Relaxed structures from a DFT study of these cases:
- isopropoxodimethylaluminium adsorbed on a full inhibitor layer of acetic acid (bound by AcOH + OH* → C2H3O2* + H2O; 3.4 per nm²) on amorphous SiO2 with 4.1 OH per nm²
- the reaction O-H* + AlMe2(OiPr) → O-AlMe2* + iPrOH (AlMe2(OiPr) = isopropoxodimethylaluminium) at a full inhibitor layer of acetic acid (bound by AcOH + OH* → C2H3O2* + H2O; 3.4 per nm²) on amorphous SiO2 with 4.1 OH per nm²
- the reaction O-H* + AlMe2(OiPr) → O-AlMe(OiPr)* + CH4 (AlMe2(OiPr) = isopropoxodimethylaluminium) at a full inhibitor layer of acetic acid (bound by AcOH + OH* → C2H3O2* + H2O; 3.4 per nm²) on amorphous SiO2 with 4.1 OH per nm²
- the reaction [C2H3O2]* + AlMe2(OiPr) → Me* + [C2H3O2]AlMe(OiPr) (AlMe2(OiPr) = isopropoxodimethylaluminium) at a full inhibitor layer of acetic acid (bound by AcOH + OH* → C2H3O2* + H2O; 3.4 per nm²) on amorphous SiO2 with 4.1 OH per nm²
- isopropoxodimethylaluminium adsorbed on a full inhibitor layer of acetic acid (bound by AcOH + OH* → C2H3O2* + H2O; 3.4 per nm²), less one molecule per cell, on amorphous SiO2 with 4.1 OH per nm²
- the reaction O-H* + AlMe2(OiPr) → O-AlMe2* + iPrOH (AlMe2(OiPr) = isopropoxodimethylaluminium) at a full inhibitor layer of acetic acid (bound by AcOH + OH* → C2H3O2* + H2O; 3.4 per nm²), less one molecule per cell, on amorphous SiO2 with 4.1 OH per nm²
- the reaction O-H* + AlMe2(OiPr) → O-AlMe(OiPr)* + CH4 (AlMe2(OiPr) = isopropoxodimethylaluminium) at a full inhibitor layer of acetic acid (bound by AcOH + OH* → C2H3O2* + H2O; 3.4 per nm²), less one molecule per cell, on amorphous SiO2 with 4.1 OH per nm²
- the reaction [C2H3O2]* + AlMe2(OiPr) → Me* + [C2H3O2]AlMe(OiPr) (AlMe2(OiPr) = isopropoxodimethylaluminium) at a full inhibitor layer of acetic acid (bound by AcOH + OH* → C2H3O2* + H2O; 3.4 per nm²), less one molecule per cell, on amorphous SiO2 with 4.1 OH per nm²

They can include metastable forms and reference structures, such as a clean host or a free molecule. Learned potentials proposed many of the starting structures, and made any amorphous part.

A slab (C10H22O65Si29), relaxed in r2SCAN+rVV10 with the first 34 atoms held:
126
Lattice="12.0481 0 0 -0.1842 12.0409 0 0 0 27.5" pbc="T T F"
H 6.495 8.504 6
H 1.397 2.37 6.221
H 5.891 4.253 6.189
H 11.44 11.547 6.235
O 0.269 11.591 6.618
O 0.771 2.226 6.933
O 8.161 3.645 7.092
H 10.633 4.226 7.212
Si 6.606 3.958 7.436
Si 6.571 8.685 7.449
Si 0.771 0.764 7.654
O 7.192 10.182 7.743
H 2.94 4.14 7.884
Si 9.444 3.98 8.027
O 5.941 2.668 8.148
O 7.549 7.546 8.092
O 5.076 8.57 8.086
O 2.237 0.405 8.21
O 6.488 5.182 8.481
O 9.145 0.083 8.704
O 11.695 0.874 8.784
O 9.067 5.368 8.81
O 3.884 10.753 8.875
O 9.703 2.679 8.951
Si 7.654 6.183 8.968
Si 7.948 10.878 9
Si 3.326 0.06 9.347
Si 10.2 1.178 9.301
Si 4.285 9.267 9.312
O 8.806 9.659 9.647
O 2.968 8.441 9.835
O 6.863 11.426 10.101
O 5.329 9.28 10.562
O 2.308 11.819 10.685
Si 3.006 4.298 9.33
O 2.996 5.892 9.47
O 4.472 1.166 9.659
Si 5.357 2.521 9.662
O 4.378 3.752 9.986
O 1.799 3.579 10.142
O 7.296 6.465 10.509
Si 2.844 7.024 10.583
O 6.536 2.647 10.784
O 10.328 1.103 10.909
Si 9.198 9.477 11.214
O 1.407 6.784 11.303
O 10.686 9.994 11.483
O 11.734 3.282 11.553
O 4.135 7.034 11.58
Si 1.307 3.309 11.665
O 9.006 7.965 11.731
Si 7.104 11.486 11.711
O 9.039 3.174 11.796
Si 10.459 2.371 11.923
Si 7.667 7.075 11.946
Si 4.975 8.396 11.925
Si 7.587 2.466 12.001
Si 2 0.285 12.135
O 7.897 0.883 12.082
O 8.193 10.377 12.09
O 1.96 1.918 12.214
O 0.308 11.81 12.293
O 6.416 7.95 12.521
O 1.721 4.569 12.627
O 5.869 11.259 12.736
Si 1.199 6.107 12.774
Si 11.419 10.615 12.78
O 4 9.238 12.897
O 8.018 5.892 12.978
O 2.754 11.587 13.226
O 10.765 1.837 13.418
O 11.726 6.085 13.382
O 0.216 9.372 13.368
O 7.049 2.859 13.488
O 1.934 7.22 13.713
O 10.345 11.263 13.838
Si 3.351 10.274 13.965
Si 10.233 0.709 14.43
Si 1.14 8.488 14.361
Si 5.897 11.337 14.376
Si 8.485 5.765 14.509
O 6.146 0.83 14.832
O 8.721 1.114 14.78
Si 7.324 1.926 14.8
O 9.077 4.275 14.764
O 9.664 6.847 14.849
Si 11.247 6.54 14.875
O 2.269 9.498 14.903
O 7.218 10.54 14.914
O 4.527 10.745 14.953
O 0.985 0.261 15.234
O 7.115 6.104 15.362
O 0.066 7.815 15.4
H 9.603 4.222 15.571
O 1.545 4.99 15.589
H 9.51 9.641 15.625
O 10.962 0.777 15.923
O 11.407 5.297 15.978
C 7.41 9.692 15.968
C 0.186 0.356 16.131
O 7.137 2.816 16.186
C 0.555 4.691 16.203
O 6.535 9.004 16.414
C 8.819 9.749 16.461
C 7.075 6.003 16.709
H 5.092 5.294 16.832
H 5.242 7.046 16.87
H 8.98 10.738 16.901
H 11.687 2.976 17.066
C 5.685 6.12 17.233
H 8.984 8.971 17.201
H 1.404 3.113 17.34
C 0.465 3.657 17.275
C 7.193 2.158 17.385
O 8.078 5.806 17.356
O 7.551 1.012 17.471
C 0.445 0.002 17.559
H 1.33 11.959 17.734
H 11.84 11.074 17.754
H 12.031 0.721 18.233
H 0.245 4.145 18.227
H 5.69 6.097 18.32
H 5.723 3.312 18.382
C 6.765 3.019 18.526
H 7.355 3.936 18.545
H 6.869 2.467 19.456

A slab (C10H22O65Si29), relaxed in r2SCAN+rVV10 with the first 34 atoms held:
126
Lattice="12.0481 0 0 -0.1842 12.0409 0 0 0 27.5" pbc="T T F"
H 6.495 8.504 6
H 1.397 2.37 6.221
H 5.891 4.253 6.189
H 11.44 11.547 6.235
O 0.269 11.591 6.618
O 0.771 2.226 6.933
O 8.161 3.645 7.092
H 10.633 4.226 7.212
Si 6.606 3.958 7.436
Si 6.571 8.685 7.449
Si 0.771 0.764 7.654
O 7.192 10.182 7.743
H 2.94 4.14 7.884
Si 9.444 3.98 8.027
O 5.941 2.668 8.148
O 7.549 7.546 8.092
O 5.076 8.57 8.086
O 2.237 0.405 8.21
O 6.488 5.182 8.481
O 9.145 0.083 8.704
O 11.695 0.874 8.784
O 9.067 5.368 8.81
O 3.884 10.753 8.875
O 9.703 2.679 8.951
Si 7.654 6.183 8.968
Si 7.948 10.878 9
Si 3.326 0.06 9.347
Si 10.2 1.178 9.301
Si 4.285 9.267 9.312
O 8.806 9.659 9.647
O 2.968 8.441 9.835
O 6.863 11.426 10.101
O 5.329 9.28 10.562
O 2.308 11.819 10.685
Si 3.006 4.298 9.328
O 3 5.893 9.467
O 4.473 1.165 9.66
Si 5.356 2.52 9.661
O 4.376 3.75 9.986
O 1.797 3.582 10.138
O 7.299 6.46 10.513
Si 2.844 7.023 10.581
O 6.536 2.645 10.781
O 10.329 1.106 10.909
Si 9.2 9.476 11.213
O 1.407 6.781 11.299
O 10.688 9.993 11.483
O 11.733 3.287 11.551
O 4.134 7.034 11.58
Si 1.307 3.312 11.662
O 9.005 7.964 11.731
Si 7.108 11.484 11.712
O 9.038 3.178 11.799
Si 10.459 2.376 11.921
Si 7.663 7.081 11.948
Si 4.971 8.398 11.923
Si 7.587 2.463 11.997
Si 1.999 0.288 12.133
O 7.901 0.881 12.08
O 8.196 10.376 12.09
O 1.958 1.921 12.211
O 0.309 11.811 12.294
O 6.411 7.956 12.521
O 1.726 4.569 12.624
O 5.88 11.254 12.745
Si 1.203 6.106 12.773
Si 11.418 10.617 12.78
O 3.992 9.242 12.889
O 8 5.912 13.004
O 2.756 11.596 13.225
O 10.764 1.845 13.417
O 11.732 6.083 13.385
O 0.212 9.373 13.372
O 7.043 2.85 13.483
O 1.938 7.223 13.709
O 10.342 11.27 13.835
Si 3.349 10.28 13.96
Si 10.234 0.715 14.428
Si 1.143 8.49 14.359
Si 5.901 11.332 14.385
Si 8.484 5.804 14.53
O 6.15 0.823 14.847
O 8.721 1.116 14.783
Si 7.321 1.926 14.798
O 9.036 4.303 14.798
O 9.682 6.866 14.848
Si 11.26 6.54 14.88
O 2.27 9.503 14.899
O 7.219 10.516 14.92
O 4.528 10.738 14.949
O 0.985 0.257 15.226
O 7.152 6.217 15.423
O 0.081 7.814 15.405
O 1.537 4.959 15.567
H 9.46 9.543 15.585
H 9.44 4.224 15.671
O 10.967 0.786 15.92
O 11.411 5.306 15.989
C 0.19 0.359 16.125
C 7.415 9.884 16.116
O 7.12 2.825 16.175
C 0.55 4.683 16.199
C 8.865 9.797 16.46
C 7.157 6.062 16.765
O 6.512 9.471 16.789
H 9.175 10.79 16.803
H 5.062 5.772 16.874
H 11.661 2.998 17.098
H 5.601 7.417 17.188
H 1.386 3.094 17.333
C 0.46 3.66 17.283
H 9.014 9.075 17.259
C 7.151 2.177 17.379
O 8.155 5.709 17.355
C 5.831 6.366 17.37
O 7.559 1.05 17.492
C 0.453 0.009 17.553
H 1.338 11.964 17.724
H 11.847 11.083 17.753
H -0.005 0.732 18.227
H 5.643 3.396 18.243
H 0.274 4.162 18.234
H 5.85 6.169 18.438
C 6.64 3.031 18.491
H 7.283 3.906 18.6
H 6.617 2.455 19.411

A slab (AlC15H35O66Si29), relaxed in r2SCAN+rVV10 with the first 34 atoms held:
146
Lattice="12.0481 0 0 -0.1842 12.0409 0 0 0 30" pbc="T T F"
H 6.495 8.504 6
H 1.397 2.37 6.221
H 5.891 4.253 6.189
H 11.44 11.547 6.236
O 0.269 11.591 6.618
O 0.771 2.226 6.933
O 8.161 3.645 7.092
H 10.633 4.226 7.212
Si 6.606 3.958 7.436
Si 6.571 8.685 7.449
Si 0.771 0.764 7.654
O 7.192 10.182 7.744
H 2.94 4.14 7.884
Si 9.444 3.98 8.027
O 5.941 2.668 8.148
O 7.549 7.546 8.092
O 5.076 8.57 8.086
O 2.237 0.405 8.21
O 6.488 5.182 8.481
O 9.145 0.083 8.704
O 11.695 0.874 8.784
O 9.067 5.368 8.81
O 3.884 10.753 8.875
O 9.703 2.679 8.951
Si 7.654 6.183 8.968
Si 7.948 10.878 9.001
Si 3.326 0.06 9.346
Si 10.2 1.178 9.301
Si 4.285 9.267 9.312
O 8.806 9.659 9.647
O 2.968 8.441 9.835
O 6.863 11.426 10.101
O 5.329 9.28 10.562
O 2.308 11.819 10.685
Si 3.001 4.3 9.327
O 2.999 5.895 9.461
O 4.472 1.165 9.66
Si 5.353 2.522 9.661
O 4.371 3.75 9.985
O 1.791 3.591 10.141
O 7.309 6.441 10.523
Si 2.844 7.022 10.576
O 6.526 2.652 10.786
O 10.309 1.094 10.912
Si 9.213 9.477 11.212
O 1.403 6.79 11.286
O 11.728 3.263 11.548
O 10.7 9.993 11.496
O 4.135 7.027 11.575
Si 1.3 3.315 11.664
O 8.998 7.966 11.728
Si 7.11 11.474 11.708
O 9.03 3.178 11.767
Si 10.442 2.37 11.916
Si 4.962 8.401 11.917
Si 7.577 2.479 12.003
Si 7.658 7.081 11.954
Si 1.993 0.294 12.132
O 7.844 0.887 12.119
O 8.23 10.4 12.086
O 1.969 1.929 12.211
O 0.293 11.845 12.297
O 6.403 7.964 12.511
O 1.691 4.584 12.623
O 5.884 11.138 12.709
Si 1.175 6.126 12.758
Si 11.399 10.654 12.796
O 3.955 9.225 12.874
O 7.966 5.942 13.064
O 2.742 11.592 13.23
O 11.693 6.142 13.334
O 10.698 1.877 13.432
O 0.214 9.426 13.396
O 7.092 2.921 13.494
O 1.916 7.235 13.701
O 10.305 11.312 13.832
Si 3.336 10.27 13.953
Si 5.9 11.292 14.34
Si 1.13 8.507 14.363
Si 10.181 0.749 14.455
O 6.098 0.815 14.648
Si 8.352 6.06 14.626
Si 7.246 1.934 14.784
Si 11.208 6.601 14.827
O 9.657 7.031 14.753
O 8.676 1.168 14.855
O 2.279 9.49 14.914
O 4.538 10.695 14.93
O 7.217 10.546 14.965
O 0.937 0.16 15.26
H 4.397 6.623 15.284
O 7.034 6.891 15.299
O 0.065 7.83 15.397
O 8.558 4.747 15.475
O 1.459 4.959 15.547
O 10.943 0.801 15.928
O 11.322 5.334 15.887
H 9.498 9.896 15.927
C 0.131 0.288 16.146
O 6.791 2.744 16.144
C 0.439 4.69 16.132
C 4.861 6.962 16.216
H 4.884 8.054 16.195
C 7.389 10.033 16.225
C 6.251 6.461 16.262
C 8.791 10.194 16.703
O 6.496 9.52 16.842
H 8.939 11.257 16.914
H 11.426 3.076 17.036
O 6.647 5.675 17.142
H 4.291 6.599 17.065
H 3.72 0.038 17.216
C 6.525 1.979 17.25
H 1.166 3.016 17.219
C 0.288 3.655 17.198
Al 8.423 4.969 17.242
O 7.005 0.884 17.39
H 9.503 7.331 17.395
H 4.543 2.546 17.638
H 8.937 9.617 17.612
C 0.158 11.943 17.572
H 1.165 11.563 17.708
H 3.418 10.417 17.81
H 11.475 11.179 17.844
C 3.773 11.418 18.048
C 5.511 2.608 18.144
C 9.38 6.472 18.059
H 0.159 0.755 18.228
O 8.459 3.526 18.166
H 0.181 4.161 18.161
H 4.852 11.39 18.184
H 5.735 3.658 18.31
H 10.382 6.198 18.403
H 10.009 1.496 18.504
H 8.832 6.833 18.937
H 3.295 11.776 18.959
H 5.461 2.061 19.081
C 9.5 1.793 19.423
C 9.158 3.273 19.368
H 10.097 3.852 19.378
H 8.586 1.199 19.494
H 10.139 1.566 20.28
H 8.098 4.772 20.511
H 7.391 3.149 20.591
C 8.33 3.706 20.568
H 8.864 3.52 21.502

A slab (AlC14H31O66Si29), relaxed in r2SCAN+rVV10 with the first 34 atoms held:
141
Lattice="12.0481 0 0 -0.1842 12.0409 0 0 0 30" pbc="T T F"
H 6.495 8.504 6
H 1.397 2.37 6.221
H 5.891 4.253 6.189
H 11.44 11.547 6.236
O 0.269 11.591 6.618
O 0.771 2.226 6.933
O 8.161 3.645 7.092
H 10.633 4.226 7.212
Si 6.606 3.958 7.436
Si 6.571 8.685 7.449
Si 0.771 0.764 7.654
O 7.192 10.182 7.744
H 2.94 4.14 7.884
Si 9.444 3.98 8.027
O 5.941 2.668 8.148
O 7.549 7.546 8.092
O 5.076 8.57 8.086
O 2.237 0.405 8.21
O 6.488 5.182 8.481
O 9.145 0.083 8.704
O 11.695 0.874 8.784
O 9.067 5.368 8.81
O 3.884 10.753 8.875
O 9.703 2.679 8.951
Si 7.654 6.183 8.968
Si 7.948 10.878 9.001
Si 3.326 0.06 9.346
Si 10.2 1.178 9.301
Si 4.285 9.267 9.312
O 8.806 9.659 9.647
O 2.968 8.441 9.835
O 6.863 11.426 10.101
O 5.329 9.28 10.562
O 2.308 11.819 10.685
Si 3.002 4.3 9.327
O 3.004 5.895 9.461
O 4.473 1.164 9.66
Si 5.353 2.521 9.661
O 4.37 3.749 9.986
O 1.79 3.596 10.143
O 7.31 6.44 10.523
Si 2.846 7.023 10.576
O 6.524 2.65 10.788
O 10.31 1.094 10.912
Si 9.211 9.478 11.212
O 1.404 6.79 11.285
O 11.73 3.264 11.55
O 10.696 9.998 11.496
O 4.135 7.029 11.578
Si 1.301 3.317 11.665
O 8.999 7.967 11.729
Si 7.109 11.474 11.709
O 9.03 3.18 11.756
Si 10.442 2.372 11.913
Si 4.964 8.402 11.919
Si 7.58 2.478 12.001
Si 7.66 7.08 11.954
Si 1.993 0.297 12.131
O 7.845 0.886 12.122
O 8.228 10.399 12.087
O 1.972 1.932 12.21
O 0.292 11.85 12.291
O 6.405 7.962 12.512
O 1.69 4.586 12.627
O 5.883 11.135 12.709
Si 1.174 6.129 12.758
Si 11.397 10.661 12.794
O 3.962 9.223 12.883
O 7.97 5.94 13.062
O 2.744 11.59 13.222
O 11.691 6.146 13.333
O 10.686 1.885 13.433
O 0.21 9.434 13.397
O 7.108 2.925 13.494
O 1.914 7.242 13.699
O 10.311 11.32 13.839
Si 3.338 10.274 13.954
Si 5.898 11.296 14.34
Si 1.128 8.514 14.36
Si 10.184 0.757 14.462
O 6.103 0.82 14.632
Si 8.353 6.054 14.626
Si 7.25 1.936 14.785
Si 11.207 6.605 14.825
O 9.654 7.03 14.757
O 8.681 1.171 14.88
O 2.273 9.501 14.912
O 4.533 10.708 14.935
O 7.213 10.551 14.968
O 0.974 0.321 15.173
H 4.4 6.627 15.298
O 7.031 6.877 15.299
O 0.062 7.836 15.394
O 8.566 4.74 15.473
O 1.464 4.971 15.547
O 10.968 0.813 15.927
O 11.327 5.341 15.889
H 9.497 9.904 15.924
C 0.2 0.397 16.093
O 6.774 2.749 16.134
C 0.448 4.71 16.142
C 4.865 6.945 16.236
H 4.888 8.037 16.239
C 7.388 10.028 16.225
C 6.258 6.448 16.27
C 8.79 10.194 16.702
O 6.5 9.502 16.836
H 8.938 11.256 16.921
H 11.451 3.108 17.086
O 6.663 5.667 17.149
H 4.3 6.563 17.08
C 6.458 1.991 17.231
C 0.308 3.7 17.232
Al 8.435 4.949 17.241
H 1.193 3.07 17.266
O 6.9 0.883 17.387
H 9.516 7.306 17.42
C 0.508 0.032 17.508
H 4.494 2.66 17.56
H 8.941 9.612 17.607
H 1.39 11.898 17.62
H 11.824 11.16 17.756
C 5.444 2.653 18.102
O 8.461 3.493 18.145
C 9.396 6.44 18.076
H 0.159 0.804 18.193
H 0.197 4.227 18.183
H 5.718 3.686 18.301
H 10.4 6.164 18.413
H 10.056 1.493 18.45
H 5.333 2.092 19.025
H 8.851 6.791 18.959
H 8.615 1.125 19.388
C 9.515 1.743 19.364
C 9.137 3.216 19.354
H 10.059 3.818 19.412
H 10.136 1.5 20.23
H 7.343 2.993 20.522
C 8.263 3.581 20.545
H 7.999 4.64 20.518
H 8.778 3.378 21.487

A slab (C10H22O65Si29), relaxed in r2SCAN+rVV10 with the first 34 atoms held:
126
Lattice="12.0481 0 0 -0.1842 12.0409 0 0 0 27.5" pbc="T T F"
H 6.495 8.504 6
H 1.397 2.37 6.221
H 5.891 4.253 6.189
H 11.44 11.547 6.235
O 0.269 11.591 6.618
O 0.771 2.226 6.933
O 8.161 3.645 7.092
H 10.633 4.226 7.212
Si 6.606 3.958 7.436
Si 6.571 8.685 7.449
Si 0.771 0.764 7.654
O 7.192 10.182 7.743
H 2.94 4.14 7.884
Si 9.444 3.98 8.027
O 5.941 2.668 8.148
O 7.549 7.546 8.092
O 5.076 8.57 8.086
O 2.237 0.405 8.21
O 6.488 5.182 8.481
O 9.145 0.083 8.704
O 11.695 0.874 8.784
O 9.067 5.368 8.81
O 3.884 10.753 8.875
O 9.703 2.679 8.951
Si 7.654 6.183 8.968
Si 7.948 10.878 9
Si 3.326 0.06 9.347
Si 10.2 1.178 9.301
Si 4.285 9.267 9.312
O 8.806 9.659 9.647
O 2.968 8.441 9.835
O 6.863 11.426 10.101
O 5.329 9.28 10.562
O 2.308 11.819 10.685
Si 3.003 4.296 9.328
O 2.999 5.89 9.475
O 4.473 1.163 9.66
Si 5.353 2.52 9.656
O 4.374 3.749 9.988
O 1.796 3.571 10.132
O 7.306 6.459 10.518
Si 2.843 7.024 10.583
O 6.543 2.646 10.762
O 10.338 1.104 10.908
Si 9.199 9.475 11.215
O 1.41 6.788 11.307
O 10.686 9.993 11.487
O 11.746 3.282 11.57
O 4.133 7.038 11.585
Si 1.319 3.308 11.662
O 9.007 7.964 11.737
Si 7.106 11.485 11.711
O 9.048 3.177 11.766
Si 10.465 2.373 11.923
Si 4.973 8.403 11.922
Si 7.601 2.465 11.967
Si 7.666 7.079 11.957
Si 2 0.286 12.135
O 7.906 0.882 12.072
O 8.191 10.374 12.091
O 1.971 1.918 12.212
O 0.309 11.814 12.302
O 6.41 7.956 12.523
O 1.76 4.57 12.607
O 5.876 11.265 12.746
Si 1.221 6.1 12.779
Si 11.422 10.612 12.784
O 4.008 9.242 12.906
O 7.972 5.921 13.03
O 2.759 11.593 13.225
O 10.742 1.83 13.418
O 7.049 2.864 13.446
O 11.754 6.068 13.388
O 0.232 9.372 13.361
O 1.958 7.22 13.712
O 10.343 11.253 13.844
H 5.622 4.947 13.999
Si 3.352 10.283 13.968
Si 10.231 0.701 14.435
H 4.978 6.524 14.435
Si 1.151 8.485 14.358
Si 5.888 11.378 14.384
Si 8.545 5.714 14.524
O 9.188 4.24 14.611
O 6.129 0.877 14.81
O 8.7 1.076 14.786
Si 7.332 1.942 14.761
C 5.183 5.52 14.816
Si 11.284 6.513 14.889
O 9.703 6.818 14.855
O 2.277 9.5 14.904
O 7.157 10.476 14.929
O 4.528 10.756 14.959
H 4.248 5.074 15.144
O 0.977 0.274 15.246
O 0.087 7.811 15.395
H 9.4 3.908 15.512
O 1.564 4.895 15.484
H 9.428 9.534 15.638
O 7.41 5.99 15.663
O 10.947 0.763 15.929
O 11.477 5.31 16.014
C 6.121 5.642 15.972
C 0.178 0.375 16.143
O 7.162 2.828 16.127
C 0.602 4.652 16.171
C 7.637 10.546 16.204
H 8.235 8.536 16.438
C 8.696 9.526 16.445
O 7.223 11.343 17.006
O 9.16 3.2 17.073
O 5.821 5.519 17.126
H 1.41 2.994 17.215
C 7.976 2.975 17.198
H 11.656 3.078 17.199
C 0.539 3.641 17.264
H 9.167 9.703 17.408
C 0.447 0.059 17.578
H 1.516 0.073 17.769
H -0.116 11.093 17.774
H 11.959 0.741 18.237
H 0.526 4.165 18.223
C 7.248 2.863 18.486
H 6.434 3.591 18.483
H 6.807 1.866 18.551
H 7.922 3.044 19.318

A slab (AlC15H35O66Si29), relaxed in r2SCAN+rVV10 with the first 34 atoms held:
146
Lattice="12.0481 0 0 -0.1842 12.0409 0 0 0 30" pbc="T T F"
H 6.495 8.504 6
H 1.397 2.37 6.221
H 5.891 4.253 6.189
H 11.44 11.547 6.236
O 0.269 11.591 6.618
O 0.771 2.226 6.933
O 8.161 3.645 7.092
H 10.633 4.226 7.212
Si 6.606 3.958 7.436
Si 6.571 8.685 7.449
Si 0.771 0.764 7.654
O 7.192 10.182 7.744
H 2.94 4.14 7.884
Si 9.444 3.98 8.027
O 5.941 2.668 8.148
O 7.549 7.546 8.092
O 5.076 8.57 8.086
O 2.237 0.405 8.21
O 6.488 5.182 8.481
O 9.145 0.083 8.704
O 11.695 0.874 8.784
O 9.067 5.368 8.81
O 3.884 10.753 8.875
O 9.703 2.679 8.951
Si 7.654 6.183 8.968
Si 7.948 10.878 9.001
Si 3.326 0.06 9.346
Si 10.2 1.178 9.301
Si 4.285 9.267 9.312
O 8.806 9.659 9.647
O 2.968 8.441 9.835
O 6.863 11.426 10.101
O 5.329 9.28 10.562
O 2.308 11.819 10.685
Si 3 4.298 9.33
O 2.979 5.891 9.48
O 4.47 1.166 9.662
Si 5.353 2.522 9.659
O 4.373 3.751 9.987
O 1.794 3.571 10.139
O 7.294 6.469 10.507
Si 2.842 7.026 10.592
O 6.532 2.639 10.78
O 10.331 1.104 10.91
Si 9.202 9.478 11.214
O 1.417 6.789 11.336
O 10.686 10.004 11.495
O 11.738 3.278 11.571
O 4.141 7.032 11.578
Si 1.31 3.309 11.665
O 9.012 7.967 11.72
Si 7.11 11.485 11.709
O 9.038 3.177 11.783
Si 10.454 2.373 11.923
Si 7.677 7.072 11.947
Si 4.983 8.392 11.92
Si 7.59 2.465 11.989
Si 2 0.284 12.134
O 7.903 0.881 12.09
O 8.197 10.38 12.092
O 1.966 1.917 12.217
O 0.309 11.817 12.309
O 6.421 7.954 12.521
O 1.743 4.56 12.627
O 5.875 11.254 12.736
Si 1.214 6.095 12.804
Si 11.424 10.614 12.794
O 4.004 9.236 12.892
O 8.024 5.906 12.985
O 2.768 11.598 13.227
O 10.729 1.837 13.423
O 11.749 6.066 13.417
O 0.245 9.374 13.355
O 7.051 2.849 13.476
O 1.954 7.202 13.751
O 10.354 11.261 13.866
Si 3.357 10.274 13.956
H 4.024 2.48 14.208
Si 1.154 8.488 14.365
Si 5.902 11.345 14.372
Si 10.24 0.711 14.451
Si 8.435 5.859 14.56
O 6.166 0.832 14.827
Si 7.335 1.941 14.794
O 9.029 4.37 14.821
O 9.68 6.925 14.808
O 8.719 1.087 14.854
H 2.397 2.579 14.892
Si 11.238 6.565 14.888
O 2.283 9.504 14.902
O 7.2 10.451 14.885
O 4.538 10.739 14.949
C 3.447 2.392 15.125
O 0.993 0.302 15.216
H 6.101 5.996 15.189
O 0.078 7.839 15.403
H 3.528 1.394 15.549
O 1.377 4.758 15.561
C 7.024 6.415 15.589
H 6.95 7.505 15.551
H 9.185 9.15 15.56
H 9.156 4.124 15.762
O 4.524 4.455 15.76
O 10.981 0.8 15.94
C 0.223 0.444 16.133
C 3.866 3.414 16.101
O 11.358 5.42 16.086
O 7.127 2.782 16.174
C 7.585 10.457 16.186
C 0.409 4.672 16.283
C 8.858 9.712 16.428
H 7.122 6.096 16.628
H 9.624 10.441 16.702
O 6.951 11.031 17.037
H 2.373 6.549 17.228
C 7.862 2.811 17.312
H 8.722 9.051 17.285
H 11.41 3.184 17.368
O 3.576 3.334 17.351
O 8.917 3.406 17.355
C 0.276 3.772 17.463
Al 4.407 5.032 17.543
C 0.56 0.212 17.571
H 1.16 3.148 17.559
H 3.794 7.492 17.647
H 1.616 0.411 17.738
H 0.193 11.196 17.787
C 3.259 6.562 17.866
H 11.981 0.807 18.231
H 7.348 0.976 18.191
O 5.906 4.831 18.337
C 7.26 2.041 18.429
H 0.158 4.386 18.359
H 6.2 2.275 18.502
H 7.175 7.154 18.699
H 2.923 6.633 18.905
H 7.776 2.261 19.36
C 6.48 5.288 19.542
H 5.615 7.27 19.524
H 7.493 4.861 19.592
C 6.603 6.805 19.559
H 7.108 7.143 20.467
H 5.586 3.693 20.694
C 5.682 4.779 20.734
H 4.678 5.215 20.726
H 6.161 5.051 21.678
